Relaxed structures: R-3m LiPb(10-11) on Pm-3m NbIr3(100)

5 cells of LiPb(10-11) on 4 of NbIr3(100), with [11-2-3] along [010]; the film is strained by −1.1% and −1.4% in the plane and +1.9% along its normal. The learned potential PET-MAD placed the film on the substrate, for up to three pairs of terminations. DFT then relaxed up to 6 Å on each side of the interface, with the rest of the substrate held and the rest of the film rigid, and the same atoms of each slab alone.

The interface (36 Ir, 20 Li, 12 Nb and 20 Pb atoms), relaxed in r2SCAN+rVV10:
88
Lattice="7.7755 0 0 0 7.7755 0 0 0 38.4" pbc="T T F"
Nb 0.006 3.886 7.443
Nb 3.894 3.886 7.443
Nb 0.006 7.774 7.443
Nb 3.894 7.774 7.443
Ir 1.947 1.939 7.462
Ir 5.835 1.939 7.462
Ir 1.947 5.827 7.462
Ir 5.835 5.827 7.462
Ir 0.002 1.939 9.329
Ir 3.889 1.939 9.329
Ir 1.946 3.886 9.329
Ir 5.834 3.886 9.329
Ir 0.002 5.826 9.329
Ir 3.889 5.826 9.329
Ir 1.946 7.774 9.329
Ir 5.834 7.774 9.329
Nb 0.002 0 11.34
Nb 3.89 0 11.34
Ir 1.944 1.942 11.292
Ir 5.832 1.942 11.292
Nb 0.002 3.888 11.34
Nb 3.89 3.888 11.34
Ir 1.944 5.83 11.292
Ir 5.832 5.83 11.292
Ir 0.005 1.943 13.211
Ir 3.882 1.942 13.211
Ir 1.946 3.887 13.209
Ir 5.832 3.888 13.217
Ir 0.004 5.83 13.213
Ir 3.883 5.831 13.207
Ir 1.949 7.773 13.213
Ir 5.832 7.773 13.211
Ir 1.944 1.943 15.18
Ir 5.833 1.934 15.175
Ir 1.958 5.828 15.181
Ir 5.822 5.841 15.171
Nb 0.001 3.887 15.264
Nb 3.881 3.888 15.284
Nb 0.014 7.772 15.275
Nb 3.873 7.774 15.254
Ir 3.901 1.934 17.047
Ir 7.755 1.953 17.032
Ir 5.827 3.89 17.018
Ir 7.758 5.824 17.026
Ir 5.828 7.774 17.028
Ir 1.937 3.889 17.07
Ir 3.9 5.836 17.065
Ir 1.937 7.77 17.065
Li 5.828 2.054 18.796
Li 7.661 3.848 18.811
Li 5.987 5.734 18.849
Li 7.684 7.774 18.759
Li 3.947 3.929 18.856
Pb 1.899 1.976 19.175
Pb 1.796 5.775 19.217
Pb 4.247 7.678 19.331
Pb 5.858 4.033 21.012
Pb 6.958 1.229 21.155
Li 3.941 2.002 21.529
Li 1.837 0.05 21.919
Li 0.847 3.658 21.97
Li 3.46 5.239 22.038
Li 6.767 6.401 22.265
Pb 7.431 1.163 24.145
Pb 2.766 2.718 24.145
Pb 5.876 4.273 24.145
Pb 1.211 5.828 24.145
Pb 4.321 7.383 24.145
Li 1.982 0.388 25.939
Li 5.093 1.943 25.939
Li 0.427 3.498 25.939
Li 3.537 5.053 25.939
Li 6.648 6.608 25.939
Pb 7.421 1.167 27.701
Pb 2.755 2.723 27.701
Pb 5.865 4.278 27.701
Pb 1.2 5.833 27.701
Pb 4.31 7.388 27.701
Li 1.976 0.392 29.335
Li 5.087 1.947 29.335
Li 0.421 3.502 29.335
Li 3.531 5.057 29.335
Li 6.642 6.612 29.335
Pb 7.414 1.17 31.107
Pb 2.749 2.725 31.107
Pb 5.859 4.28 31.107
Pb 1.193 5.835 31.107
Pb 4.304 7.39 31.107

The strained slab of R-3m LiPb(10-11) alone (20 Li and 20 Pb atoms), relaxed in r2SCAN+rVV10:
40
Lattice="7.7755 0 0 0 7.7755 0 0 0 25.6" pbc="T T F"
Li 2 0.369 6.934
Li 5.11 1.924 6.934
Li 0.445 3.479 6.934
Li 3.555 5.034 6.934
Li 6.665 6.59 6.934
Pb 7.443 1.147 8.451
Pb 2.777 2.702 8.451
Pb 5.888 4.257 8.451
Pb 1.222 5.812 8.451
Pb 4.332 7.367 8.451
Li 2 0.368 10.118
Li 5.11 1.923 10.118
Li 0.445 3.479 10.118
Li 3.555 5.034 10.118
Li 6.665 6.589 10.118
Pb 7.44 1.145 11.857
Pb 2.775 2.7 11.857
Pb 5.885 4.255 11.857
Pb 1.22 5.81 11.857
Pb 4.33 7.366 11.857
Li 1.991 0.37 13.651
Li 5.101 1.925 13.651
Li 0.436 3.48 13.651
Li 3.546 5.035 13.651
Li 6.657 6.59 13.651
Pb 7.429 1.149 15.413
Pb 2.764 2.705 15.413
Pb 5.874 4.26 15.413
Pb 1.209 5.815 15.413
Pb 4.319 7.37 15.413
Li 1.985 0.374 17.047
Li 5.096 1.929 17.047
Li 0.43 3.484 17.047
Li 3.54 5.039 17.047
Li 6.651 6.594 17.047
Pb 7.423 1.152 18.819
Pb 2.757 2.707 18.819
Pb 5.868 4.262 18.819
Pb 1.202 5.817 18.819
Pb 4.312 7.372 18.819

The interface (36 Ir, 20 Li, 12 Nb and 20 Pb atoms), relaxed in r2SCAN+rVV10:
88
Lattice="7.7755 0 0 0 7.7755 0 0 0 38.4" pbc="T T F"
Ir 1.947 1.939 7.006
Ir 5.835 1.939 7.006
Nb 0.006 3.886 6.987
Nb 3.894 3.886 6.987
Ir 1.947 5.827 7.006
Ir 5.835 5.827 7.006
Nb 0.006 7.774 6.987
Nb 3.894 7.774 6.987
Ir 0.002 1.939 8.874
Ir 3.889 1.939 8.874
Ir 1.946 3.886 8.874
Ir 5.834 3.886 8.874
Ir 0.002 5.826 8.874
Ir 3.889 5.826 8.874
Ir 1.946 7.774 8.874
Ir 5.834 7.774 8.874
Ir 1.944 1.942 10.836
Ir 5.832 1.942 10.836
Ir 1.944 5.83 10.836
Ir 5.832 5.83 10.836
Nb 0.002 0 10.885
Nb 3.89 0 10.885
Nb 0.002 3.888 10.885
Nb 3.89 3.888 10.885
Ir 1.95 0 12.753
Ir 0.001 1.941 12.751
Ir 3.89 1.937 12.753
Ir 1.947 3.887 12.751
Ir 5.831 3.886 12.752
Ir 0.001 5.832 12.751
Ir 3.888 5.836 12.753
Ir 5.828 7.773 12.753
Ir 1.957 1.93 14.715
Ir 5.82 1.93 14.715
Ir 1.959 5.843 14.715
Ir 5.82 5.844 14.714
Nb 0.001 0 14.819
Nb 0.001 3.886 14.822
Nb 3.889 3.886 14.819
Nb 3.889 7.775 14.86
Ir 1.932 0 16.624
Ir 0.004 1.941 16.557
Ir 3.891 1.957 16.625
Ir 1.947 3.89 16.554
Ir 5.831 3.883 16.553
Ir 3.888 5.816 16.623
Ir 7.773 5.833 16.551
Ir 5.849 7.773 16.624
Pb 6.091 2.128 18.709
Pb 1.755 2.217 18.709
Pb 1.668 5.635 18.703
Pb 6.021 5.573 18.701
Pb 3.872 7.764 18.874
Li 7.592 3.959 20.92
Li 4.386 2.376 21.018
Li 1.376 0.733 21.087
Li 6.013 7.106 21.102
Li 2.99 5.523 21.165
Pb 6.818 1.64 22.791
Pb 2.114 3.167 22.796
Pb 5.285 4.693 22.799
Pb 0.571 6.243 22.807
Pb 3.702 0.069 22.87
Li 1.368 0.83 24.404
Li 4.478 2.385 24.404
Li 7.589 3.941 24.404
Li 2.923 5.496 24.404
Li 6.034 7.051 24.404
Pb 3.695 0.055 26.198
Pb 6.805 1.61 26.198
Pb 2.139 3.165 26.198
Pb 5.25 4.72 26.198
Pb 0.584 6.275 26.198
Li 1.365 0.838 27.981
Li 4.475 2.393 27.981
Li 7.585 3.948 27.981
Li 2.92 5.503 27.981
Li 6.03 7.058 27.981
Pb 3.692 0.062 29.764
Pb 6.802 1.617 29.764
Pb 2.137 3.172 29.764
Pb 5.247 4.727 29.764
Pb 0.582 6.282 29.764
Li 1.358 0.838 31.295
Li 4.469 2.393 31.295
Li 7.579 3.949 31.295
Li 2.914 5.504 31.295
Li 6.024 7.059 31.295

The strained slab of R-3m LiPb(10-11) alone (20 Li and 20 Pb atoms), relaxed in r2SCAN+rVV10:
40
Lattice="7.7755 0 0 0 7.7755 0 0 0 25.6" pbc="T T F"
Pb 3.695 0.048 6.918
Pb 6.806 1.603 6.918
Pb 2.14 3.158 6.918
Pb 5.251 4.713 6.918
Pb 0.585 6.268 6.918
Li 1.364 0.825 8.637
Li 4.474 2.38 8.637
Li 7.584 3.935 8.637
Li 2.919 5.49 8.637
Li 6.029 7.046 8.637
Pb 3.697 0.047 10.214
Pb 6.807 1.603 10.214
Pb 2.142 3.158 10.214
Pb 5.252 4.713 10.214
Pb 0.587 6.268 10.214
Li 1.366 0.825 11.937
Li 4.476 2.38 11.937
Li 7.586 3.935 11.937
Li 2.921 5.49 11.937
Li 6.031 7.045 11.937
Pb 3.692 0.049 13.731
Pb 6.802 1.604 13.731
Pb 2.137 3.159 13.731
Pb 5.247 4.715 13.731
Pb 0.582 6.27 13.731
Li 1.362 0.832 15.513
Li 4.473 2.387 15.513
Li 7.583 3.942 15.513
Li 2.917 5.497 15.513
Li 6.028 7.053 15.513
Pb 3.689 0.056 17.296
Pb 6.8 1.611 17.296
Pb 2.134 3.166 17.296
Pb 5.244 4.721 17.296
Pb 0.579 6.276 17.296
Li 1.356 0.833 18.828
Li 4.466 2.388 18.828
Li 7.576 3.943 18.828
Li 2.911 5.498 18.828
Li 6.021 7.053 18.828

The interface (36 Ir, 20 Li, 12 Nb and 20 Pb atoms), relaxed in r2SCAN+rVV10:
88
Lattice="7.7755 0 0 0 7.7755 0 0 0 38.4" pbc="T T F"
Ir 0.003 1.945 7.381
Ir 3.89 1.945 7.381
Ir 1.948 3.885 7.381
Ir 5.835 3.885 7.381
Ir 0.003 5.832 7.381
Ir 3.89 5.832 7.381
Ir 1.948 7.773 7.381
Ir 5.835 7.773 7.381
Nb 0.002 0.001 9.145
Nb 3.89 0.001 9.145
Nb 0.002 3.889 9.145
Nb 3.89 3.889 9.145
Ir 1.943 1.942 9.204
Ir 5.831 1.942 9.204
Ir 1.943 5.83 9.204
Ir 5.831 5.83 9.204
Ir 1.943 -0.001 11.183
Ir 5.831 -0.001 11.183
Ir 0 1.942 11.182
Ir 3.887 1.942 11.182
Ir 1.943 3.887 11.183
Ir 5.831 3.887 11.183
Ir 0 5.83 11.182
Ir 3.887 5.83 11.182
Nb 7.772 0.004 13.061
Ir 1.943 1.946 13.109
Ir 5.829 1.945 13.111
Nb 3.887 3.889 13.06
Nb 7.774 3.884 13.059
Ir 1.945 5.831 13.108
Ir 5.829 5.831 13.108
Nb 3.887 7.773 13.059
Ir 1.938 0.008 15.07
Ir 5.833 0.004 15.075
Ir 3.89 1.944 15.087
Ir 7.769 1.942 15.081
Ir 1.945 3.88 15.088
Ir 5.825 3.888 15.093
Ir 3.884 5.839 15.078
Ir 7.773 5.842 15.066
Nb 3.867 0.005 16.917
Nb 0.001 3.912 16.9
Nb 3.882 3.88 16.9
Nb 0.005 7.751 16.906
Ir 1.954 1.949 17.017
Ir 5.82 1.949 17.03
Ir 1.932 5.814 16.995
Ir 5.835 5.822 17.008
Li 5.8 3.9 19.001
Li 3.99 5.76 18.977
Li 7.695 5.798 19.028
Li 3.775 1.945 19.109
Li 1.97 4.123 19.07
Pb 5.743 7.724 19.23
Pb 0.138 2.14 19.271
Pb 2.047 7.499 19.307
Pb 3.932 4.03 21.088
Li 7.683 7.687 21.448
Li 5.763 1.982 21.539
Pb 7.056 4.618 21.522
Li 1.862 5.792 21.737
Li 4.505 6.914 21.845
Li 2.314 1.852 22.041
Pb 4.688 1.31 24.104
Pb 0.023 2.866 24.104
Pb 3.133 4.421 24.104
Pb 6.243 5.976 24.104
Pb 1.578 7.531 24.104
Li 7.014 0.535 25.898
Li 2.349 2.09 25.898
Li 5.459 3.645 25.898
Li 0.794 5.2 25.898
Li 3.904 6.756 25.898
Pb 4.677 1.315 27.661
Pb 0.012 2.87 27.661
Pb 3.122 4.425 27.661
Pb 6.232 5.98 27.661
Pb 1.567 7.535 27.661
Li 7.008 0.539 29.294
Li 2.343 2.094 29.294
Li 5.453 3.649 29.294
Li 0.788 5.204 29.294
Li 3.898 6.759 29.294
Pb 4.67 1.317 31.066
Pb 0.005 2.872 31.066
Pb 3.115 4.427 31.066
Pb 6.225 5.982 31.066
Pb 1.56 7.538 31.066
